Relaxed surfaces of Nb3Zn2N (P4132)

Miller indices refer to the conventional cell with roughly a = 7.0 Å. A slab's termination, or an adsorbate's site, needn't be the most stable one. Unless it was free, the lattice is the bulk crystal's, which may come from another functional.

A (110) slab with N2Nb2Zn4 beyond the crystal's formula (N12Nb32Zn24), relaxed in r2SCAN:
68
Lattice="6.9775 0 0 0 9.8677 0 0 0 28.5342" pbc="T T F"
Zn 4.687 0.103 7.53
Zn 4.035 7.298 7.53
Zn 2.827 1.744 8.204
Zn 5.895 5.657 8.204
N 0.872 8.634 8.467
Nb 0.273 0.812 8.613
Nb 1.472 6.588 8.613
Nb 0.872 3.7 8.987
Nb 6.002 8.221 9.195
Nb 2.72 9.047 9.195
N 6.11 2.47 9.301
N 2.612 4.931 9.301
Nb 4.361 3.7 9.674
Nb 4.985 0.847 10.206
Nb 3.737 6.553 10.206
Zn 2.239 1.731 10.625
Zn 6.483 5.67 10.625
N 4.361 8.634 10.567
Zn 1.262 7.405 11.319
Zn 0.483 9.863 11.319
Nb 6.686 2.883 11.399
Nb 2.036 4.518 11.399
Nb 5.532 7.815 12.202
Nb 3.189 9.453 12.202
Zn 3.993 2.486 12.315
Zn 4.729 4.915 12.315
Zn 5.72 0.721 13.047
N 0.872 3.7 13.028
Zn 3.002 6.68 13.047
Nb 1.45 1.641 13.452
Nb 0.294 5.76 13.452
Nb 0.872 8.634 13.848
Nb 6.105 3.301 14.267
Nb 2.617 4.1 14.267
N 6.105 7.402 14.267
N 2.617 9.866 14.267
Nb 4.361 8.634 14.687
Nb 3.783 1.641 15.082
Nb 4.939 5.76 15.082
Zn 6.491 0.721 15.487
N 4.361 3.7 15.506
Zn 2.231 6.68 15.487
Zn 1.24 2.486 16.22
Zn 0.504 4.915 16.22
Nb 6.678 7.815 16.332
Nb 2.044 9.453 16.332
Nb 5.524 2.883 17.135
Nb 3.197 4.518 17.135
Zn 3.971 7.405 17.215
Zn 4.75 9.863 17.215
Zn 2.994 1.731 17.909
Zn 5.728 5.67 17.909
N 0.872 8.634 17.967
Nb 0.248 0.847 18.328
Nb 1.496 6.553 18.328
Nb 0.872 3.7 18.86
N 6.101 2.47 19.234
N 2.621 4.931 19.234
Nb 6.209 8.221 19.339
Nb 2.513 9.047 19.339
Nb 4.361 3.7 19.547
Nb 4.96 0.812 19.921
Nb 3.761 6.588 19.921
N 4.361 8.634 20.067
Zn 2.406 1.744 20.33
Zn 6.316 5.657 20.33
Zn 0.546 0.103 21.005
Zn 1.198 7.298 21.005

A (110) slab with N2Nb2Zn6 beyond the crystal's formula (N12Nb32Zn26), relaxed in r2SCAN:
70
Lattice="6.9775 0 0 0 9.8677 0 0 0 30.6288" pbc="T T F"
Zn 3.255 9.65 8.41
Zn 3.876 2.287 8.545
Zn 4.565 5.019 8.569
Zn 5.747 0.67 9.182
Zn 2.76 6.779 9.154
N 0.778 3.705 9.485
Nb 1.346 1.651 9.652
Nb 0.213 5.754 9.655
Nb 0.802 8.643 10.003
Nb 5.906 3.277 10.212
Nb 2.63 4.134 10.23
N 6.059 7.399 10.341
N 2.521 0.039 10.453
Nb 4.345 8.613 10.742
Nb 4.901 5.783 11.234
Nb 3.641 1.642 11.284
Zn 6.385 0.736 11.637
N 4.275 3.71 11.594
Zn 2.173 6.672 11.63
Zn 1.164 2.478 12.37
Zn 0.408 4.936 12.354
Nb 6.616 7.813 12.438
Nb 1.958 9.438 12.47
Nb 5.449 2.887 13.239
Nb 3.105 4.519 13.245
Zn 3.908 7.413 13.364
Zn 4.655 9.854 13.365
Zn 2.917 1.747 14.099
Zn 5.637 5.653 14.086
N 0.778 8.634 14.091
Nb 0.204 0.828 14.503
Nb 1.369 6.575 14.498
Nb 0.788 3.702 14.894
N 6.02 2.474 15.311
N 2.531 4.927 15.317
Nb 6.017 8.226 15.309
Nb 2.528 9.042 15.32
Nb 4.277 3.699 15.735
Nb 4.858 0.826 16.131
Nb 3.693 6.573 16.126
Zn 2.149 1.748 16.542
Zn 6.405 5.653 16.529
N 4.267 8.634 16.538
Zn 1.166 7.415 17.264
Zn 0.419 9.855 17.264
Nb 6.593 2.882 17.384
Nb 1.96 4.514 17.39
Nb 5.447 7.83 18.159
Nb 3.128 9.456 18.191
Zn 3.897 2.465 18.275
Zn 4.653 4.923 18.259
Zn 5.662 0.728 18.999
N 0.786 3.69 19.034
Zn 2.897 6.665 18.992
Nb 0.152 5.758 19.345
Nb 1.412 1.618 19.395
Nb 0.856 8.655 19.886
N 6.01 7.362 20.176
N 2.57 0.002 20.287
Nb 6.118 3.267 20.399
Nb 2.418 4.124 20.417
Nb 4.29 8.625 20.626
Nb 3.701 1.647 20.974
Nb 4.835 5.749 20.976
N 4.267 3.696 21.143
Zn 2.258 6.73 21.447
Zn 6.249 0.622 21.474
Zn 1.076 2.382 22.06
Zn 0.388 5.114 22.084
Zn 6.744 7.618 22.219

A (110) slab with N2Nb2Zn10 beyond the crystal's formula (N8Nb20Zn22), relaxed in r2SCAN:
50
Lattice="6.9775 0 0 0 9.8677 0 0 0 27.1146" pbc="T T F"
Zn 0.715 4.399 8.35
Zn 5.47 2.796 9.071
Zn 3.348 4.617 9.105
Zn 4.768 0.229 9.223
Zn 4.011 7.228 9.223
Zn 2.914 1.858 9.846
Zn 5.828 5.578 9.841
N 0.907 8.639 10.16
Nb 0.324 0.848 10.299
Nb 1.479 6.56 10.279
Nb 0.913 3.691 10.776
Nb 6.033 8.222 10.875
Nb 2.758 9.067 10.877
N 6.152 2.453 11.165
N 2.623 4.953 11.189
Nb 4.395 3.7 11.578
Nb 3.766 6.565 11.946
Nb 5.027 0.833 11.959
N 4.394 8.635 12.237
Zn 2.301 1.737 12.322
Zn 6.501 5.664 12.313
Zn 1.291 7.406 13.031
Zn 0.531 9.858 13.025
Nb 6.715 2.894 13.234
Nb 2.09 4.503 13.249
Nb 5.579 7.832 13.865
Nb 3.227 9.44 13.88
Zn 4.02 2.477 14.089
Zn 4.78 4.928 14.084
Zn 5.79 0.73 14.793
Zn 3.012 6.671 14.802
N 0.905 3.699 14.878
Nb 1.538 1.634 15.155
Nb 0.277 5.769 15.169
Nb 0.906 8.635 15.536
N 2.664 0.014 15.95
N 6.111 7.381 15.926
Nb 6.246 3.268 16.238
Nb 2.544 4.112 16.239
Nb 4.402 8.643 16.339
Nb 3.813 1.619 16.816
Nb 4.968 5.775 16.835
N 4.395 3.696 16.955
Zn 6.403 0.609 17.269
Zn 2.34 6.757 17.273
Zn 1.279 2.238 17.891
Zn 0.523 5.106 17.892
Zn 6.837 7.718 18.009
Zn 1.981 9.539 18.043
Zn 4.204 7.936 18.765

A (110) slab with NNbZn8 beyond the crystal's formula (N8Nb22Zn22), relaxed in r2SCAN:
52
Lattice="6.9775 0 0 0 9.8677 0 0 0 27.1146" pbc="T T F"
Zn 0.685 5.118 8.153
Zn 1.192 2.687 8.27
Zn 5.453 2.751 9.037
Nb 3.125 4.629 9.137
Zn 4.782 0.134 9.232
Zn 3.978 7.289 9.202
Zn 3.007 1.818 9.825
Zn 5.745 5.594 9.83
N 0.901 8.674 10.171
Nb 0.34 0.843 10.33
Nb 1.458 6.571 10.343
Nb 0.854 3.69 10.732
Nb 6.032 8.237 10.92
Nb 2.75 9.079 10.92
N 2.623 4.909 11.143
N 6.134 2.441 11.164
Nb 4.403 3.684 11.52
Nb 3.775 6.567 11.927
Nb 5.012 0.818 11.959
Zn 2.265 1.732 12.304
Zn 6.493 5.669 12.3
N 4.387 8.617 12.274
Zn 1.283 7.406 13.069
Zn 0.512 9.85 13.06
Nb 6.705 2.889 13.234
Nb 2.063 4.52 13.18
Nb 5.551 7.815 13.934
Nb 3.216 9.445 13.881
Zn 4.772 4.928 14.045
Zn 4.001 2.485 14.054
Zn 5.754 0.735 14.811
N 0.898 3.717 14.84
Zn 3.005 6.665 14.814
Nb 1.523 1.649 15.155
Nb 0.286 5.767 15.188
Nb 0.914 8.651 15.595
N 2.645 0.026 15.951
N 6.111 7.425 15.972
Nb 6.239 3.256 16.194
Nb 2.544 4.097 16.194
Nb 4.343 8.644 16.383
Nb 3.829 1.624 16.784
Nb 4.946 5.763 16.772
N 4.39 3.661 16.944
Zn 6.496 0.649 17.29
Zn 2.256 6.74 17.285
Zn 1.293 2.333 17.883
Zn 0.49 5.046 17.912
Nb 6.614 7.706 17.978
Zn 1.964 9.584 18.077
Zn 4.681 9.648 18.845
Zn 4.174 7.217 18.961

A (110) slab with Nb4Zn12 beyond the crystal's formula (N16Nb52Zn44), relaxed in r2SCAN:
112
Lattice="12.0854 0 0 4.0285 11.3942 0 0 0 27.1146" pbc="T T F"
Zn 6.68 2.152 7.559
Zn 8.426 6.394 7.559
Zn 2.863 0.508 8.24
Zn 4.29 2.537 8.156
Zn 10.816 6.009 8.156
Zn 12.244 8.038 8.24
Nb 8.788 3.74 8.31
Nb 6.318 4.805 8.31
Nb 5.649 0.019 9.105
Zn 8.364 1.003 9.108
Nb 1.431 2.81 9.115
Nb 13.676 5.736 9.115
Zn 6.743 7.543 9.108
Nb 9.458 8.526 9.105
Zn 10.816 1.879 9.177
Zn 4.291 6.666 9.177
Zn 7.209 9.971 9.83
Zn 11.926 9.969 9.83
Zn 3.862 4.263 9.865
N 7.553 4.273 9.93
Zn 11.245 4.282 9.865
N 3.525 9.97 10.139
Nb 0.838 0.239 10.292
Nb 6.194 2.615 10.294
Nb 8.913 5.931 10.294
Nb 14.269 8.307 10.292
Nb 3.517 1.417 10.702
Nb 11.589 7.129 10.702
Nb 4.924 8.723 10.978
Nb 14.211 11.217 10.978
N 5.535 0.697 11.087
N 1.507 2.145 11.102
Nb 8.91 3.058 11.078
Nb 6.197 5.487 11.078
N 13.6 6.4 11.102
N 9.571 7.849 11.087
Nb 1.511 4.273 11.509
Nb 9.568 9.97 11.525
Nb 7.545 0.688 11.909
Nb 11.576 2.117 11.912
Nb 3.531 6.428 11.912
Nb 7.562 7.857 11.909
N 9.559 1.409 12.338
Zn 4.338 3.669 12.331
Zn 10.768 4.876 12.331
N 5.548 7.136 12.338
Zn 12.397 9.37 12.309
Zn 6.739 10.57 12.309
Zn 6.764 3.253 13.038
Zn 8.343 5.293 13.038
Zn 14.836 8.944 13.047
Zn 4.299 10.995 13.047
Nb 4.879 0.952 13.136
Nb 10.228 7.593 13.136
Nb 2.164 1.897 13.163
Nb 12.943 6.649 13.163
Nb 9.576 2.847 13.972
Nb 5.531 5.699 13.972
Nb 5.544 8.571 13.956
Nb 13.591 11.369 13.956
Zn 12.375 3.879 14.071
Zn 2.731 4.666 14.071
Zn 8.338 9.571 14.073
Zn 10.797 10.369 14.073
N 3.512 1.42 14.774
Zn 7.18 1.407 14.782
Zn 11.96 1.445 14.805
Zn 3.146 7.101 14.805
Zn 7.926 7.139 14.782
N 11.595 7.126 14.774
Nb 4.85 3.089 15.207
Nb 10.257 5.456 15.207
Nb 12.949 8.781 15.2
Nb 6.186 11.159 15.2
Nb 7.553 4.273 15.597
Nb 3.525 9.97 15.593
Nb 4.846 0.264 16.038
N 9.557 3.569 16.023
N 5.549 4.976 16.023
Nb 10.26 8.282 16.038
N 5.528 9.256 16.015
N 13.608 10.684 16.015
Nb 2.219 2.541 16.136
Nb 12.887 6.004 16.136
Nb 9.58 1.424 16.412
Nb 5.526 7.122 16.412
Nb 11.583 3.557 16.827
Nb 3.524 4.989 16.827
Nb 7.55 9.244 16.818
Nb 11.585 10.696 16.818
N 1.511 4.273 16.978
Zn 6.777 2.053 17.244
Zn 8.329 6.492 17.244
N 9.568 9.97 17.179
Zn 12.366 0.8 17.285
Zn 2.741 7.745 17.285
Zn 4.368 2.451 17.937
Zn 10.738 6.094 17.937
Zn 2.723 0.429 18.004
Nb 8.955 3.861 18.002
Nb 6.152 4.685 18.002
Zn 12.383 8.117 18.004
Nb 4.925 9.592 18.002
Nb 14.211 10.348 18.002
Nb 9.66 8.628 18.801
Nb 9.475 11.312 18.801
Zn 10.649 1.739 18.876
Zn 4.458 6.807 18.876
Zn 8.258 1.076 18.955
Zn 6.849 7.47 18.955
Zn 7.278 9.85 19.553
Zn 11.857 10.09 19.553

A (110) slab with Zn4 beyond the crystal's formula (N8Nb24Zn20), relaxed in r2SCAN:
52
Lattice="6.9775 0 0 0 9.8677 0 0 0 25.695" pbc="T T F"
Zn 1.257 7.472 7.522
Zn 0.487 9.796 7.522
Nb 5.515 7.723 8.424
Nb 3.207 9.546 8.424
Zn 3.969 2.389 8.498
Zn 4.753 5.012 8.498
Zn 5.721 0.675 9.138
Zn 3.001 6.726 9.138
N 0.872 3.7 9.449
Nb 1.438 1.63 9.604
Nb 0.307 5.771 9.604
Nb 0.872 8.634 10.015
Nb 6.018 3.282 10.248
Nb 2.704 4.119 10.248
N 6.099 7.411 10.412
N 2.623 9.857 10.412
Nb 4.361 8.634 10.825
Nb 3.758 1.646 11.216
Nb 4.964 5.754 11.216
Zn 6.481 0.741 11.606
N 4.361 3.7 11.603
Zn 2.241 6.66 11.606
Zn 1.263 2.477 12.343
Zn 0.481 4.923 12.343
Nb 6.683 7.802 12.465
Nb 2.039 9.466 12.465
Nb 5.528 2.869 13.23
Nb 3.194 4.532 13.23
Zn 3.97 7.411 13.352
Zn 4.752 9.857 13.352
Zn 2.992 1.726 14.089
Zn 5.73 5.675 14.089
N 0.872 8.634 14.092
Nb 0.269 0.821 14.479
Nb 1.475 6.58 14.479
Nb 0.872 3.7 14.87
N 6.112 2.478 15.283
N 2.61 4.923 15.283
Nb 6.192 8.216 15.447
Nb 2.53 9.053 15.447
Nb 4.361 3.7 15.68
Nb 4.926 0.837 16.091
Nb 3.796 6.564 16.091
N 4.361 8.634 16.246
Zn 2.232 1.792 16.557
Zn 6.49 5.608 16.557
Zn 0.48 0.078 17.197
Zn 1.264 7.323 17.197
Nb 6.696 2.789 17.271
Nb 2.026 4.612 17.271
Zn 3.976 2.538 18.173
Zn 4.746 4.862 18.173

A (110) slab with Nb4Zn8 beyond the crystal's formula (N8Nb28Zn24), relaxed in r2SCAN:
60
Lattice="6.9775 0 0 0 9.8677 0 0 0 27.1146" pbc="T T F"
Zn 6.624 0.723 7.552
Zn 2.098 6.678 7.552
Zn 1.287 2.509 8.178
Zn 0.457 4.891 8.178
Nb 6.716 7.951 8.294
Nb 2.006 9.318 8.294
Zn 4.714 0.009 9.119
Nb 5.495 2.783 9.096
Nb 3.227 4.618 9.096
Zn 4.008 7.391 9.119
Zn 2.997 1.779 9.837
Zn 5.725 5.622 9.837
N 0.872 8.634 9.936
Nb 0.295 0.82 10.277
Nb 1.449 6.58 10.277
Nb 0.872 3.7 10.688
N 6.096 2.475 11.086
N 2.626 4.926 11.086
Nb 6.066 8.216 11.068
Nb 2.656 9.052 11.068
Nb 4.361 3.7 11.52
Nb 4.927 0.831 11.912
Nb 3.795 6.57 11.912
Zn 2.239 1.747 12.321
Zn 6.483 5.653 12.321
N 4.361 8.634 12.351
Zn 0.494 0 13.035
Zn 1.25 7.401 13.035
Nb 6.677 2.868 13.138
Nb 2.045 4.533 13.138
Nb 5.533 7.801 13.977
Nb 3.189 9.467 13.977
Zn 3.983 2.467 14.08
Zn 4.739 4.934 14.08
Zn 5.727 0.72 14.793
N 0.872 3.7 14.763
Zn 2.994 6.681 14.793
Nb 1.438 1.636 15.203
Nb 0.306 5.765 15.203
Nb 0.872 8.634 15.594
Nb 6.145 3.282 16.046
Nb 2.577 4.118 16.046
N 6.114 7.409 16.028
N 2.608 9.86 16.028
Nb 4.361 8.634 16.427
Nb 3.784 1.647 16.837
Nb 4.938 5.754 16.837
N 4.361 3.7 17.179
Zn 6.486 0.688 17.277
Zn 2.236 6.712 17.277
Zn 1.225 2.458 17.995
Zn 0.52 4.943 17.995
Nb 6.716 7.716 18.018
Nb 2.006 9.552 18.018
Nb 5.495 3.017 18.82
Nb 3.227 4.384 18.82
Zn 3.946 7.443 18.937
Zn 4.776 9.825 18.937
Zn 3.135 1.744 19.563
Zn 5.587 5.657 19.563

A (110) slab with N2Nb2 beyond the crystal's formula (N12Nb32Zn20), relaxed in r2SCAN:
64
Lattice="6.9775 0 0 0 9.8677 0 0 0 27.1146" pbc="T T F"
Zn 2.871 1.711 7.551
Zn 5.851 5.69 7.551
N 0.872 8.634 7.609
Nb 0.334 0.807 7.991
Nb 1.41 6.594 7.991
Nb 0.872 3.7 8.258
N 6.093 2.452 8.552
N 2.628 4.948 8.552
Nb 6.088 8.226 8.591
Nb 2.633 9.042 8.591
Nb 4.361 3.7 8.933
Nb 4.962 0.829 9.448
Nb 3.76 6.571 9.448
N 4.361 8.634 9.824
Zn 2.225 1.741 9.946
Zn 6.497 5.66 9.946
Zn 1.251 7.417 10.613
Zn 0.493 9.852 10.613
Nb 6.687 2.88 10.671
Nb 2.035 4.52 10.671
Nb 5.519 7.814 11.497
Nb 3.203 9.454 11.497
Zn 3.998 2.484 11.591
Zn 4.724 4.917 11.591
Zn 5.723 0.716 12.332
N 0.872 3.7 12.316
Zn 2.998 6.685 12.332
Nb 1.456 1.643 12.744
Nb 0.288 5.758 12.744
Nb 0.872 8.634 13.138
Nb 6.105 3.29 13.557
Nb 2.617 4.111 13.557
N 6.105 7.403 13.557
N 2.617 9.866 13.557
Nb 4.361 8.634 13.977
Nb 3.777 1.643 14.371
Nb 4.945 5.758 14.371
Zn 6.487 0.716 14.782
N 4.361 3.7 14.798
Zn 2.235 6.685 14.782
Zn 1.235 2.484 15.524
Zn 0.509 4.917 15.524
Nb 6.692 7.814 15.617
Nb 2.03 9.454 15.617
Nb 5.523 2.88 16.444
Nb 3.198 4.52 16.444
Zn 3.982 7.417 16.502
Zn 4.74 9.852 16.502
Zn 3.008 1.741 17.169
Zn 5.714 5.66 17.169
N 0.872 8.634 17.291
Nb 0.271 0.829 17.666
Nb 1.473 6.571 17.666
Nb 0.872 3.7 18.182
Nb 6.122 8.226 18.524
Nb 2.6 9.042 18.524
N 6.117 2.452 18.562
N 2.605 4.948 18.562
Nb 4.361 3.7 18.856
Nb 4.899 0.807 19.123
Nb 3.823 6.594 19.123
N 4.361 8.634 19.506
Zn 2.362 1.711 19.564
Zn 6.36 5.69 19.564

A (110) slab with Nb4Zn10 beyond the crystal's formula (N16Nb52Zn42), relaxed in r2SCAN:
110
Lattice="9.8677 0 0 0 13.955 0 0 0 27.1146" pbc="T T F"
Zn 6.683 4.875 7.579
Zn 0.725 7.363 7.585
Zn 2.503 5.705 8.182
Zn 4.894 6.514 8.178
Nb 9.337 4.983 8.307
Nb 7.944 7.253 8.311
Zn 4.665 13.463 8.262
Nb 2.755 1.552 9.136
Zn 7.388 2.972 9.106
Nb 4.577 3.736 9.115
Nb 2.821 8.461 9.126
Zn 0.043 9.266 9.133
Nb 4.67 10.721 9.14
Zn 0.023 2.298 9.175
Zn 7.395 9.924 9.197
Zn 5.614 1.259 9.845
Zn 5.634 8.213 9.849
Zn 1.845 11.003 9.836
Zn 1.771 4.02 9.862
N 8.634 6.113 9.933
N 8.643 13.075 10.115
Nb 6.57 5.536 10.291
Nb 0.831 6.688 10.298
Nb 6.593 12.498 10.273
Nb 0.816 13.669 10.292
Nb 3.704 6.124 10.705
Nb 3.685 13.048 10.653
Nb 8.21 0.952 10.967
Nb 9.083 11.26 10.984
N 2.474 0.873 11.077
Nb 9.028 4.331 11.079
N 4.909 4.356 11.094
N 2.482 7.862 11.12
Nb 8.238 7.88 11.096
N 4.956 11.331 11.099
Nb 3.675 2.622 11.529
Nb 3.742 9.587 11.52
Nb 0.799 2.021 11.896
Nb 6.548 3.187 11.905
Nb 0.857 9.027 11.943
Nb 6.625 10.194 11.918
Zn 5.661 0.489 12.298
N 8.614 2.61 12.332
Zn 1.735 4.742 12.339
Zn 5.665 7.48 12.338
N 8.666 9.594 12.349
Zn 1.746 11.715 12.316
Zn 7.389 5.728 13.035
Zn 9.866 6.491 13.045
Zn 7.432 12.693 13.034
Zn 0.005 13.465 13.03
Nb 2.872 0.281 13.118
Nb 4.523 4.941 13.149
Nb 4.552 11.915 13.146
Nb 2.864 7.293 13.176
Nb 7.798 1.429 13.939
Nb 9.456 3.78 13.965
Nb 7.806 8.441 13.996
Nb 9.486 10.762 13.968
Zn 4.933 2.231 14.07
Zn 2.456 2.993 14.08
Zn 4.938 9.212 14.084
Zn 2.499 9.984 14.08
Zn 0.731 1.242 14.777
Zn 6.669 3.979 14.776
N 3.68 6.112 14.782
Zn 0.727 8.232 14.816
Zn 6.68 10.962 14.799
N 3.732 13.083 14.766
Nb 1.614 5.535 15.21
Nb 5.732 6.701 15.219
Nb 1.691 12.483 15.196
Nb 5.791 13.649 15.172
Nb 8.609 6.1 15.586
Nb 8.676 13.089 15.594
Nb 3.304 0.842 16.018
N 7.416 0.86 15.994
Nb 4.095 4.391 16.035
N 9.843 4.366 16.021
N 7.408 7.849 16.037
N 0.022 11.346 16.015
Nb 3.277 7.77 16.148
Nb 4.15 11.417 16.131
Nb 8.638 2.597 16.409
Nb 8.619 9.629 16.461
Nb 5.765 2.034 16.817
Nb 1.636 3.186 16.824
Nb 5.75 9.007 16.823
Nb 1.659 10.179 16.842
N 3.709 9.602 16.999
N 3.701 2.609 17.181
Zn 0.7 0.509 17.266
Zn 6.705 4.702 17.252
Zn 0.68 7.462 17.27
Zn 6.779 11.674 17.279
Zn 4.957 6.424 17.939
Zn 2.461 12.753 17.917
Nb 7.755 0.261 17.988
Nb 9.511 4.986 17.999
Zn 2.454 5.75 18.009
Nb 7.689 7.17 17.978
Nb 9.604 11.956 17.974
Zn 4.977 13.411 17.982
Nb 3.011 1.469 18.804
Nb 4.403 3.739 18.808
Zn 9.827 2.208 18.937
Zn 7.437 3.017 18.932
Zn 9.598 9.213 18.853
Zn 5.659 1.359 19.53
Zn 1.75 3.847 19.536

A (110) slab with Nb6Zn16 beyond the crystal's formula (N16Nb54Zn48), relaxed in r2SCAN:
118
Lattice="9.8677 0 0 0 13.955 0 0 0 27.1146" pbc="T T F"
Zn 6.672 4.894 7.537
Zn 0.783 0.378 7.587
Zn 0.715 7.345 7.57
Zn 6.7 11.787 7.598
Zn 2.495 5.688 8.176
Zn 4.882 6.508 8.175
Zn 2.657 12.698 8.171
Zn 4.969 13.537 8.185
Nb 9.306 4.979 8.296
Nb 7.937 7.242 8.289
Nb 8.012 0.3 8.454
Nb 2.802 1.51 9.101
Zn 9.863 2.289 9.137
Zn 7.386 2.978 9.107
Nb 4.613 3.744 9.094
Nb 2.781 8.466 9.105
Zn 0.003 9.267 9.114
Nb 4.649 10.704 9.114
Zn 7.368 9.898 9.163
Zn 1.773 3.98 9.838
Zn 1.792 10.962 9.836
Zn 5.633 1.265 9.854
N 8.625 6.106 9.935
Zn 5.604 8.193 9.861
N 8.605 13.016 9.858
Nb 0.762 13.637 10.2
Nb 6.573 5.508 10.281
Nb 0.814 6.683 10.283
Nb 6.548 12.513 10.322
Nb 3.693 6.104 10.689
Nb 3.692 13.074 10.693
Nb 9.015 11.318 11.044
N 2.43 0.844 11.074
Nb 8.204 0.901 11.093
N 4.908 4.337 11.085
Nb 9.053 4.333 11.081
N 2.467 7.855 11.09
Nb 8.21 7.895 11.062
N 4.912 11.318 11.111
Nb 3.693 2.585 11.511
Nb 3.706 9.582 11.527
Nb 0.828 2.039 11.906
Nb 6.569 3.179 11.917
Nb 0.828 9.039 11.897
Nb 6.572 10.166 11.934
Zn 5.634 0.491 12.338
Zn 1.738 4.735 12.324
Zn 5.647 7.467 12.332
N 8.639 9.593 12.336
Zn 1.735 11.716 12.306
N 8.633 2.631 12.355
Zn 7.39 5.727 13.036
Zn 9.86 6.489 13.032
Zn 7.403 12.707 13.043
Zn 9.861 13.454 13.006
Nb 2.855 0.292 13.137
Nb 4.528 4.926 13.131
Nb 2.86 7.274 13.139
Nb 4.523 11.905 13.162
Nb 7.793 1.447 13.976
Nb 9.462 3.796 13.984
Nb 7.789 8.43 13.978
Nb 9.457 10.772 13.953
Zn 4.926 2.233 14.082
Zn 2.456 2.995 14.079
Zn 4.927 9.223 14.109
Zn 2.469 9.969 14.072
Zn 0.713 1.254 14.782
Zn 6.672 3.987 14.791
N 3.699 6.091 14.759
Zn 0.7 8.231 14.776
Zn 6.669 10.961 14.809
N 3.706 13.083 14.779
Nb 1.635 5.543 15.197
Nb 5.762 6.683 15.209
Nb 1.638 12.511 15.181
Nb 5.762 13.638 15.217
Nb 8.627 6.137 15.604
Nb 8.64 13.095 15.588
N 7.401 0.867 16.025
Nb 4.12 4.389 16.033
N 9.842 4.385 16.029
Nb 3.27 7.82 16.022
N 7.363 7.878 16.04
N 9.846 11.359 16.004
Nb 3.276 0.827 16.053
Nb 4.081 11.359 16.07
Nb 8.627 2.618 16.426
Nb 8.626 9.603 16.422
Nb 5.748 2.039 16.831
Nb 1.64 3.214 16.834
Nb 1.614 10.164 16.793
Nb 5.696 9.04 16.915
N 3.692 2.616 17.179
Zn 0.67 0.529 17.254
Zn 6.707 4.742 17.277
Zn 0.699 7.457 17.261
N 3.671 9.661 17.257
Zn 6.726 11.715 17.279
Nb 7.715 0.256 18.01
Nb 9.547 4.978 18.021
Zn 2.452 5.744 18.007
Zn 4.929 6.433 17.977
Nb 7.735 7.212 18.013
Nb 9.583 11.973 18
Zn 2.435 12.779 17.951
Zn 4.936 13.409 18
Nb 3.079 8.422 18.661
Nb 3.004 1.48 18.825
Nb 4.372 3.743 18.819
Zn 9.816 2.214 18.939
Zn 7.429 3.033 18.939
Zn 0.035 9.14 18.929
Zn 7.59 9.979 18.943
Zn 5.648 1.377 19.544
Zn 5.717 8.344 19.527
Zn 1.766 10.89 19.516
Zn 1.738 3.827 19.578

A (110) slab with Nb4Zn16 beyond the crystal's formula (N16Nb52Zn48), relaxed in r2SCAN:
116
Lattice="9.8677 0 0 0 13.955 0 0 0 27.1146" pbc="T T F"
Zn 0.847 0.504 7.534
Zn 6.561 11.718 7.541
Zn 6.683 4.872 7.558
Zn 0.722 7.333 7.563
Zn 2.509 5.703 8.175
Zn 4.895 6.5 8.172
Zn 2.563 12.652 8.204
Zn 4.847 13.523 8.207
Nb 9.325 4.969 8.299
Nb 7.94 7.236 8.294
Nb 2.743 1.477 9.117
Zn 7.381 2.967 9.103
Nb 4.601 3.735 9.099
Nb 2.798 8.474 9.101
Zn 0.019 9.241 9.099
Nb 4.66 10.741 9.118
Zn 0.013 2.301 9.16
Zn 7.389 9.91 9.155
Zn 5.618 8.21 9.844
Zn 1.796 10.946 9.846
Zn 5.606 1.266 9.855
Zn 1.782 4.001 9.853
N 8.633 6.104 9.928
N 8.636 13.084 10.17
Nb 6.565 5.527 10.281
Nb 0.831 6.683 10.279
Nb 6.577 12.535 10.336
Nb 0.829 13.632 10.333
Nb 3.699 6.107 10.684
Nb 3.703 13.081 10.713
Nb 8.212 0.969 10.984
Nb 9.064 11.244 10.979
N 2.461 0.879 11.106
N 4.908 4.348 11.086
Nb 9.035 4.32 11.061
N 2.49 7.854 11.092
Nb 8.226 7.89 11.06
N 4.94 11.337 11.112
Nb 3.673 2.62 11.537
Nb 3.73 9.587 11.53
Nb 0.803 2.03 11.912
Nb 6.546 3.181 11.906
Nb 0.853 9.027 11.899
Nb 6.6 10.182 11.905
Zn 5.661 0.495 12.322
N 8.613 2.622 12.347
Zn 1.733 4.738 12.326
Zn 5.661 7.467 12.315
N 8.657 9.589 12.335
Zn 1.746 11.72 12.31
Zn 7.388 5.724 13.026
Zn 9.865 6.489 13.03
Nb 4.521 4.927 13.14
Zn 7.418 12.689 13.059
Zn 0 13.472 13.053
Nb 2.867 0.291 13.151
Nb 2.868 7.29 13.158
Nb 4.549 11.915 13.167
Nb 9.483 10.762 13.948
Nb 7.802 1.432 13.957
Nb 9.455 3.795 13.975
Nb 7.801 8.431 13.964
Zn 4.931 2.233 14.085
Zn 2.454 2.998 14.088
Zn 4.934 9.205 14.062
Zn 2.484 9.988 14.056
Zn 0.727 1.255 14.8
Zn 6.667 3.983 14.789
N 3.679 6.099 14.768
Zn 0.727 8.227 14.793
Zn 6.68 10.956 14.804
N 3.723 13.088 14.78
Nb 1.612 5.541 15.208
Nb 5.737 6.692 15.202
Nb 1.666 12.494 15.21
Nb 5.787 13.65 15.215
Nb 8.607 6.102 15.577
Nb 8.664 13.09 15.585
N 7.424 0.868 16.022
N 9.842 4.374 16.029
N 7.395 7.843 16.009
N 0.007 11.34 16.003
Nb 3.293 0.832 16.055
Nb 4.101 4.402 16.053
Nb 3.278 7.753 16.131
Nb 4.13 11.432 16.136
Nb 8.633 2.614 16.43
Nb 8.636 9.595 16.402
Nb 5.764 2.039 16.836
Nb 1.631 3.195 16.834
Nb 5.763 9.044 16.782
Nb 1.643 10.142 16.779
N 3.702 9.593 16.944
N 3.699 2.617 17.186
Zn 0.684 0.512 17.271
Zn 6.716 4.721 17.261
Zn 0.673 7.456 17.26
Zn 6.73 11.731 17.268
Nb 7.732 0.248 18.013
Nb 9.535 4.987 18.015
Zn 2.447 5.755 18.012
Zn 4.947 6.42 17.955
Nb 7.677 7.245 17.998
Nb 9.594 11.936 17.996
Zn 2.456 12.767 17.96
Zn 4.953 13.436 18.016
Nb 3.006 1.486 18.821
Nb 4.391 3.753 18.816
Zn 9.828 2.222 18.942
Zn 7.443 3.019 18.94
Zn 9.781 9.154 18.908
Zn 7.497 10.025 18.91
Zn 5.656 1.389 19.552
Zn 1.749 3.85 19.557
Zn 5.781 8.218 19.58
Zn 1.627 10.959 19.574
